Relaxed structures from a DFT study of a single Cu adatom on Ir(111) with a quarter monolayer of Cl

They can include metastable forms and reference structures, such as a clean host or a free molecule. Learned potentials proposed many of the starting structures, and made any amorphous part.

A clean slab (Cl4Ir64, net moment 4 μB), relaxed in r2SCAN+rVV10 with the first 32 atoms held:
68
Lattice="10.8442 0 0 5.4221 9.3913 0 0 0 23.7" pbc="T T F"
Ir 1.356 0.782 2
Ir 4.067 0.782 2
Ir 6.778 0.782 2
Ir 9.489 0.782 2
Ir 2.711 3.13 2
Ir 5.422 3.13 2
Ir 8.133 3.13 2
Ir 10.844 3.13 2
Ir 4.067 5.478 2
Ir 6.778 5.478 2
Ir 9.489 5.478 2
Ir 12.2 5.478 2
Ir 5.422 7.826 2
Ir 8.133 7.826 2
Ir 10.844 7.826 2
Ir 13.556 7.826 2
Ir 2.711 1.565 4.214
Ir 5.422 1.565 4.214
Ir 8.133 1.565 4.214
Ir 10.844 1.565 4.214
Ir 4.067 3.913 4.214
Ir 6.778 3.913 4.214
Ir 9.489 3.913 4.214
Ir 12.2 3.913 4.214
Ir 5.422 6.261 4.214
Ir 8.133 6.261 4.214
Ir 10.844 6.261 4.214
Ir 13.555 6.261 4.214
Ir 6.778 8.608 4.214
Ir 9.489 8.608 4.214
Ir 12.2 8.608 4.214
Ir 14.911 8.608 4.214
Ir 2.711 0 6.381
Ir 8.133 0 6.381
Ir 1.356 2.348 6.381
Ir 4.067 2.348 6.381
Ir 6.778 2.348 6.381
Ir 9.489 2.348 6.381
Ir 5.422 4.696 6.381
Ir 10.844 4.696 6.381
Ir 4.067 7.043 6.381
Ir 6.778 7.043 6.381
Ir 9.489 7.043 6.381
Ir 12.2 7.043 6.381
Ir 0 0 6.476
Ir 5.422 0 6.476
Ir 2.711 4.695 6.476
Ir 8.133 4.695 6.476
Ir 5.422 3.13 8.542
Ir 10.844 3.13 8.542
Ir 8.133 7.826 8.542
Ir 13.556 7.826 8.542
Ir 1.335 0.77 8.587
Ir 4.087 0.77 8.587
Ir 6.757 0.77 8.587
Ir 9.509 0.77 8.587
Ir 2.711 3.154 8.587
Ir 8.133 3.154 8.587
Ir 4.046 5.466 8.587
Ir 6.798 5.466 8.587
Ir 9.468 5.466 8.587
Ir 12.22 5.466 8.587
Ir 5.422 7.85 8.587
Ir 10.844 7.85 8.587
Cl 2.711 1.565 10.524
Cl 8.133 1.565 10.524
Cl 5.422 6.261 10.524
Cl 10.844 6.261 10.524

A clean slab (Cl4Ir64), relaxed in PBEsol with the first 32 atoms held:
68
Lattice="10.834 0 0 5.417 9.3825 0 0 0 23.6777" pbc="T T F"
Ir 1.355 0.782 1.998
Ir 4.063 0.782 1.998
Ir 6.772 0.782 1.998
Ir 9.48 0.782 1.998
Ir 2.709 3.127 1.998
Ir 5.417 3.127 1.998
Ir 8.126 3.127 1.998
Ir 10.834 3.127 1.998
Ir 4.063 5.473 1.998
Ir 6.771 5.473 1.998
Ir 9.48 5.473 1.998
Ir 12.188 5.473 1.998
Ir 5.417 7.819 1.998
Ir 8.126 7.819 1.998
Ir 10.834 7.819 1.998
Ir 13.543 7.819 1.998
Ir 2.709 1.563 4.21
Ir 5.417 1.564 4.21
Ir 8.126 1.563 4.21
Ir 10.834 1.564 4.21
Ir 4.063 3.909 4.21
Ir 6.771 3.909 4.21
Ir 9.48 3.909 4.21
Ir 12.188 3.909 4.21
Ir 5.417 6.255 4.21
Ir 8.126 6.255 4.21
Ir 10.834 6.255 4.21
Ir 13.543 6.255 4.21
Ir 6.772 8.6 4.21
Ir 9.48 8.6 4.21
Ir 12.189 8.6 4.21
Ir 14.897 8.6 4.21
Ir 2.709 0.002 6.38
Ir 8.126 0.002 6.38
Ir 1.356 2.345 6.38
Ir 4.061 2.345 6.38
Ir 6.773 2.345 6.38
Ir 9.478 2.345 6.38
Ir 5.417 4.693 6.38
Ir 10.834 4.693 6.38
Ir 4.065 7.036 6.38
Ir 6.77 7.036 6.38
Ir 9.482 7.036 6.38
Ir 12.187 7.036 6.38
Ir 0 0 6.459
Ir 5.417 0 6.459
Ir 2.709 4.691 6.459
Ir 8.126 4.691 6.459
Ir 5.417 3.127 8.535
Ir 10.834 3.127 8.535
Ir 8.126 7.819 8.535
Ir 13.543 7.819 8.535
Ir 1.334 0.77 8.578
Ir 4.083 0.77 8.578
Ir 6.751 0.77 8.578
Ir 9.5 0.77 8.578
Ir 2.709 3.151 8.578
Ir 8.126 3.151 8.578
Ir 4.043 5.461 8.578
Ir 6.792 5.461 8.578
Ir 9.46 5.461 8.578
Ir 12.209 5.461 8.578
Ir 5.417 7.842 8.578
Ir 10.834 7.842 8.578
Cl 2.709 1.563 10.474
Cl 8.126 1.563 10.474
Cl 5.417 6.255 10.474
Cl 10.834 6.255 10.474

A clean slab (Cl4Ir64), relaxed in RPBE with the first 32 atoms held:
68
Lattice="10.9924 0 0 5.4962 9.5197 0 0 0 24.024" pbc="T T F"
Ir 1.374 0.793 2.027
Ir 4.122 0.793 2.027
Ir 6.871 0.793 2.027
Ir 9.619 0.793 2.027
Ir 2.748 3.173 2.027
Ir 5.497 3.173 2.027
Ir 8.245 3.173 2.027
Ir 10.993 3.173 2.027
Ir 4.122 5.553 2.027
Ir 6.87 5.553 2.027
Ir 9.619 5.553 2.027
Ir 12.367 5.553 2.027
Ir 5.497 7.933 2.027
Ir 8.245 7.933 2.027
Ir 10.993 7.933 2.027
Ir 13.741 7.933 2.027
Ir 2.748 1.586 4.271
Ir 5.497 1.587 4.271
Ir 8.245 1.586 4.271
Ir 10.993 1.587 4.271
Ir 4.122 3.966 4.271
Ir 6.871 3.966 4.271
Ir 9.619 3.966 4.271
Ir 12.367 3.966 4.271
Ir 5.497 6.346 4.271
Ir 8.245 6.346 4.271
Ir 10.993 6.346 4.271
Ir 13.741 6.346 4.271
Ir 6.871 8.726 4.271
Ir 9.619 8.726 4.271
Ir 12.367 8.726 4.271
Ir 15.115 8.726 4.271
Ir 2.748 0.002 6.467
Ir 8.245 0.002 6.467
Ir 1.376 2.379 6.467
Ir 4.121 2.379 6.467
Ir 6.872 2.379 6.467
Ir 9.617 2.379 6.467
Ir 5.497 4.761 6.467
Ir 10.993 4.761 6.467
Ir 4.124 7.139 6.467
Ir 6.869 7.139 6.467
Ir 9.62 7.139 6.467
Ir 12.365 7.139 6.467
Ir 0 0 6.559
Ir 5.497 0 6.559
Ir 2.748 4.76 6.559
Ir 8.245 4.76 6.559
Ir 1.355 0.782 8.698
Ir 4.142 0.782 8.698
Ir 6.851 0.782 8.698
Ir 9.638 0.782 8.698
Ir 2.748 3.195 8.698
Ir 5.497 3.173 8.65
Ir 8.245 3.195 8.698
Ir 10.993 3.173 8.65
Ir 4.103 5.542 8.698
Ir 6.89 5.542 8.698
Ir 9.599 5.542 8.698
Ir 12.386 5.542 8.698
Ir 8.245 7.933 8.65
Ir 13.741 7.933 8.65
Ir 5.497 7.955 8.698
Ir 10.993 7.955 8.698
Cl 2.748 1.586 10.693
Cl 8.245 1.586 10.693
Cl 5.497 6.346 10.693
Cl 10.993 6.346 10.693
